Relaxed structures from a DFT study of aniline adsorbed on fluorinated monoclinic HfO2(001), with 7.6 bridging F per nm²

They can include metastable forms and reference structures, such as a clean host or a free molecule. Learned potentials proposed many of the starting structures, and made any amorphous part.

A slab (C6F16H7Hf32NO56), relaxed in r2SCAN+rVV10 with the first 28 atoms held:
118
Lattice="10.179 0 0 0 10.3684 0 0 0 31" pbc="T T F"
F 4.031 1.17 5
F 9.121 1.17 5
F 4.032 6.354 5
F 9.121 6.354 5
O 4.256 3.743 5.235
O 9.346 3.743 5.235
O 4.256 8.927 5.235
O 9.346 8.927 5.235
F 1.398 0.967 5.609
F 6.487 0.967 5.609
F 1.398 6.151 5.609
F 6.488 6.151 5.609
Hf 3.034 4.912 6.149
Hf 8.123 4.912 6.149
Hf 3.034 10.096 6.149
Hf 8.123 10.096 6.149
Hf 0.001 2.387 6.374
Hf 5.09 2.387 6.374
Hf 0.001 7.572 6.374
Hf 5.09 7.572 6.374
O 1.676 3.53 6.748
O 6.765 3.53 6.748
O 1.676 8.714 6.748
O 6.765 8.714 6.748
O 3.606 1.24 7.465
O 8.695 1.24 7.466
O 3.606 6.424 7.466
O 8.695 6.424 7.465
O 4.034 3.889 7.776
O 9.13 3.889 7.771
O 4.038 9.073 7.768
O 9.128 9.073 7.767
O 0.852 1.599 8.262
O 5.942 1.599 8.262
O 0.854 6.78 8.266
O 5.939 6.783 8.267
Hf 2.455 2.778 8.671
Hf 7.552 2.772 8.664
Hf 2.462 7.958 8.665
Hf 7.551 7.955 8.661
Hf 4.706 0.227 9.11
Hf 9.796 0.226 9.11
Hf 4.706 5.409 9.116
Hf 9.807 5.405 9.119
O 6.364 4.222 9.443
O 1.269 9.402 9.448
O 6.359 9.403 9.443
O 1.276 4.216 9.469
O 3.138 1.327 10.057
O 8.229 1.323 10.053
O 3.139 6.508 10.059
O 8.232 6.506 10.056
O 8.713 3.842 10.345
O 3.615 9.026 10.338
O 8.702 9.029 10.336
O 3.62 3.851 10.365
O 0.401 0.957 10.947
O 5.478 0.945 10.95
O 0.397 6.129 10.965
O 5.48 6.122 10.962
Hf 7.139 4.935 11.281
Hf 2.07 4.955 11.323
Hf 2.054 10.13 11.282
Hf 7.136 10.127 11.277
Hf 4.292 2.402 11.744
Hf 9.402 2.404 11.733
Hf 4.282 7.574 11.737
Hf 9.373 7.58 11.724
O 5.941 3.524 12.1
O 0.84 3.563 12.142
O 5.917 8.73 12.113
O 0.806 8.755 12.114
O 2.706 1.291 12.646
O 7.822 1.276 12.632
O 7.781 6.463 12.639
O 2.705 6.493 12.651
O 8.262 3.932 12.925
O 3.154 9.129 12.907
O 8.244 9.116 12.916
O 3.18 3.952 12.982
O 5.082 1.62 13.639
O 10.165 1.66 13.668
O 5.041 6.864 13.676
O 10.107 6.864 13.653
Hf 6.775 2.73 13.989
Hf 1.683 2.78 14.031
Hf 1.645 7.956 13.99
Hf 6.749 7.954 13.992
Hf 8.822 0.252 14.249
Hf 3.715 0.255 14.253
Hf 8.795 5.441 14.253
Hf 3.72 5.484 14.394
F 5.379 4.102 14.699
F 5.406 9.433 14.722
F 0.276 4.227 14.771
F 0.296 9.414 14.779
O 2.499 1.417 15.192
O 7.59 1.394 15.185
O 2.314 6.563 15.169
O 7.525 6.569 15.185
F 7.817 3.97 15.395
F 2.766 9.13 15.37
F 7.854 9.134 15.387
F 2.723 3.964 15.466
H 5.772 5.738 16.321
N 4.771 5.819 16.509
H 4.484 4.978 17.003
H 6.456 7.83 16.973
C 4.504 6.992 17.3
C 5.474 7.981 17.408
H 2.514 6.377 17.811
C 3.266 7.15 17.913
C 5.186 9.156 18.092
H 5.944 9.929 18.156
C 2.996 8.316 18.611
C 3.946 9.33 18.691
H 2.028 8.441 19.082
H 3.72 10.245 19.224

A slab (C6F16H7Hf32NO56), relaxed in r2SCAN+rVV10 with the first 28 atoms held:
118
Lattice="10.179 0 0 0 10.3684 0 0 0 31" pbc="T T F"
F 4.031 1.17 5
F 9.121 1.17 5
F 4.032 6.354 5
F 9.121 6.354 5
O 4.256 3.743 5.235
O 9.346 3.743 5.235
O 4.256 8.927 5.235
O 9.346 8.927 5.235
F 1.398 0.967 5.609
F 6.487 0.967 5.609
F 1.398 6.151 5.609
F 6.488 6.151 5.609
Hf 3.034 4.912 6.149
Hf 8.123 4.912 6.149
Hf 3.034 10.096 6.149
Hf 8.123 10.096 6.149
Hf 0.001 2.387 6.374
Hf 5.09 2.387 6.374
Hf 0.001 7.572 6.374
Hf 5.09 7.572 6.374
O 1.676 3.53 6.748
O 6.765 3.53 6.748
O 1.676 8.714 6.748
O 6.765 8.714 6.748
O 3.606 1.24 7.465
O 8.695 1.24 7.466
O 3.606 6.424 7.466
O 8.695 6.424 7.465
O 4.04 3.889 7.771
O 9.125 3.89 7.774
O 4.039 9.073 7.767
O 9.126 9.072 7.769
O 0.853 1.598 8.262
O 5.941 1.6 8.263
O 0.85 6.784 8.266
O 5.943 6.782 8.267
Hf 2.461 2.773 8.663
Hf 7.546 2.778 8.67
Hf 2.462 7.955 8.662
Hf 7.551 7.959 8.666
Hf 4.708 0.226 9.11
Hf 9.795 0.227 9.111
Hf 4.718 5.405 9.119
Hf 9.796 5.411 9.115
O 1.276 4.225 9.441
O 1.268 9.4 9.446
O 6.359 9.402 9.448
O 6.368 4.219 9.466
O 3.14 1.323 10.052
O 8.227 1.328 10.056
O 3.144 6.507 10.056
O 8.229 6.508 10.063
O 3.623 3.843 10.344
O 3.613 9.029 10.335
O 8.704 9.027 10.344
O 8.712 3.851 10.359
O 0.39 0.947 10.947
O 5.489 0.954 10.948
O 0.393 6.127 10.961
O 5.486 6.127 10.968
Hf 2.05 4.937 11.281
Hf 7.162 4.954 11.321
Hf 2.047 10.131 11.275
Hf 7.144 10.13 11.284
Hf 4.312 2.405 11.732
Hf 9.382 2.404 11.739
Hf 4.287 7.582 11.723
Hf 9.371 7.573 11.744
O 0.857 3.518 12.093
O 5.934 3.558 12.134
O 0.818 8.749 12.125
O 5.899 8.752 12.114
O 2.731 1.28 12.631
O 7.802 1.289 12.642
O 2.693 6.47 12.64
O 7.791 6.489 12.661
O 3.172 3.94 12.924
O 3.158 9.121 12.911
O 8.24 9.127 12.919
O 8.277 3.947 12.968
O 10.178 1.615 13.644
O 5.072 1.663 13.664
O 5.016 6.87 13.663
O 10.131 6.868 13.666
Hf 1.686 2.733 13.989
Hf 6.774 2.778 14.021
Hf 1.663 7.962 13.985
Hf 6.735 7.953 14
Hf 3.734 0.256 14.249
Hf 8.809 0.255 14.256
Hf 3.699 5.447 14.256
Hf 8.813 5.477 14.395
F 0.313 4.135 14.675
F 5.368 4.237 14.749
F 0.295 9.391 14.785
F 5.394 9.422 14.777
O 2.501 1.397 15.184
O 7.581 1.406 15.182
O 2.414 6.57 15.187
O 7.422 6.579 15.19
F 2.758 3.962 15.396
F 7.803 3.961 15.434
F 2.762 9.135 15.376
F 7.87 9.128 15.394
H 0.698 6.112 16.237
N 9.876 6.015 16.434
H 9.493 6.926 16.672
H 1.388 4.127 17.243
C 9.661 5.08 17.507
C 0.453 4.128 17.791
H 7.703 5.833 17.949
C 8.459 5.099 18.204
C 0.212 3.181 18.779
H 0.969 2.438 18.997
C 8.232 4.153 19.194
C 9.192 3.189 19.482
H 7.295 4.164 19.736
H 9.007 2.45 20.251

A slab (C6F16H7Hf32NO56), relaxed in r2SCAN+rVV10 with the first 28 atoms held:
118
Lattice="10.179 0 0 0 10.3684 0 0 0 31" pbc="T T F"
F 4.031 1.17 5
F 9.121 1.17 5
F 4.032 6.354 5
F 9.121 6.354 5
O 4.256 3.743 5.235
O 9.346 3.743 5.235
O 4.256 8.927 5.235
O 9.346 8.927 5.235
F 1.398 0.967 5.609
F 6.487 0.967 5.609
F 1.398 6.151 5.609
F 6.488 6.151 5.609
Hf 3.034 4.912 6.149
Hf 8.123 4.912 6.149
Hf 3.034 10.096 6.149
Hf 8.123 10.096 6.149
Hf 0.001 2.387 6.374
Hf 5.09 2.387 6.374
Hf 0.001 7.572 6.374
Hf 5.09 7.572 6.374
O 1.676 3.53 6.748
O 6.765 3.53 6.748
O 1.676 8.714 6.748
O 6.765 8.714 6.748
O 3.606 1.24 7.465
O 8.695 1.24 7.466
O 3.606 6.424 7.466
O 8.695 6.424 7.465
O 4.036 3.889 7.771
O 9.129 3.889 7.767
O 4.038 9.073 7.771
O 9.122 9.074 7.778
O 0.851 1.596 8.262
O 5.945 1.593 8.267
O 0.857 6.78 8.256
O 5.942 6.783 8.262
Hf 2.457 2.775 8.664
Hf 7.552 2.775 8.665
Hf 2.462 7.956 8.666
Hf 7.545 7.959 8.668
Hf 4.712 0.223 9.116
Hf 9.79 0.23 9.117
Hf 4.707 5.411 9.112
Hf 9.8 5.414 9.111
O 6.361 4.221 9.441
O 1.27 4.218 9.456
O 1.267 9.399 9.45
O 6.351 9.386 9.476
O 3.147 1.327 10.049
O 8.228 1.33 10.061
O 3.141 6.508 10.053
O 8.23 6.517 10.054
O 8.713 3.85 10.336
O 3.614 3.856 10.348
O 3.621 9.024 10.349
O 8.699 9.042 10.371
O 0.407 0.963 10.941
O 0.398 6.151 10.943
O 5.479 0.938 10.97
O 5.49 6.137 10.955
Hf 7.151 4.945 11.281
Hf 2.051 4.961 11.291
Hf 2.052 10.13 11.275
Hf 7.126 10.103 11.326
Hf 4.303 2.416 11.724
Hf 9.379 2.395 11.725
Hf 4.318 7.586 11.744
Hf 9.367 7.587 11.746
O 0.816 3.576 12.132
O 5.928 3.56 12.103
O 0.811 8.768 12.126
O 5.922 8.727 12.18
O 2.704 1.306 12.625
O 7.806 1.263 12.645
O 7.811 6.434 12.642
O 2.737 6.483 12.643
O 8.263 3.899 12.908
O 3.159 3.954 12.937
O 3.16 9.138 12.918
O 8.241 9.091 12.997
O 0.03 6.823 13.607
O 10.162 1.648 13.653
O 5.042 1.721 13.652
O 5.062 6.838 13.71
Hf 1.667 2.766 14.002
Hf 6.767 2.782 14.006
Hf 1.674 7.975 13.989
Hf 3.716 0.303 14.223
Hf 8.875 5.429 14.209
Hf 6.724 7.94 14.173
Hf 8.812 0.262 14.272
Hf 3.706 5.444 14.299
F 5.388 4.218 14.72
F 5.476 9.64 14.672
F 0.305 4.198 14.788
F 0.338 9.416 14.784
O 2.469 1.411 15.183
O 7.594 1.45 15.185
O 2.408 6.598 15.168
O 7.804 6.661 15.187
F 2.733 3.966 15.41
F 7.821 4.029 15.365
F 2.888 9.138 15.401
F 7.884 9.225 15.506
H 4.709 8.161 16.334
N 5.658 7.806 16.426
H 3.591 6.188 16.892
H 6.23 8.525 16.859
C 4.542 5.797 17.243
C 5.686 6.588 17.169
H 7.748 6.784 17.725
C 6.865 6.16 17.773
H 3.702 3.939 17.891
C 4.596 4.548 17.86
C 5.78 4.101 18.423
C 6.904 4.922 18.394
H 7.829 4.587 18.848
H 5.829 3.129 18.896
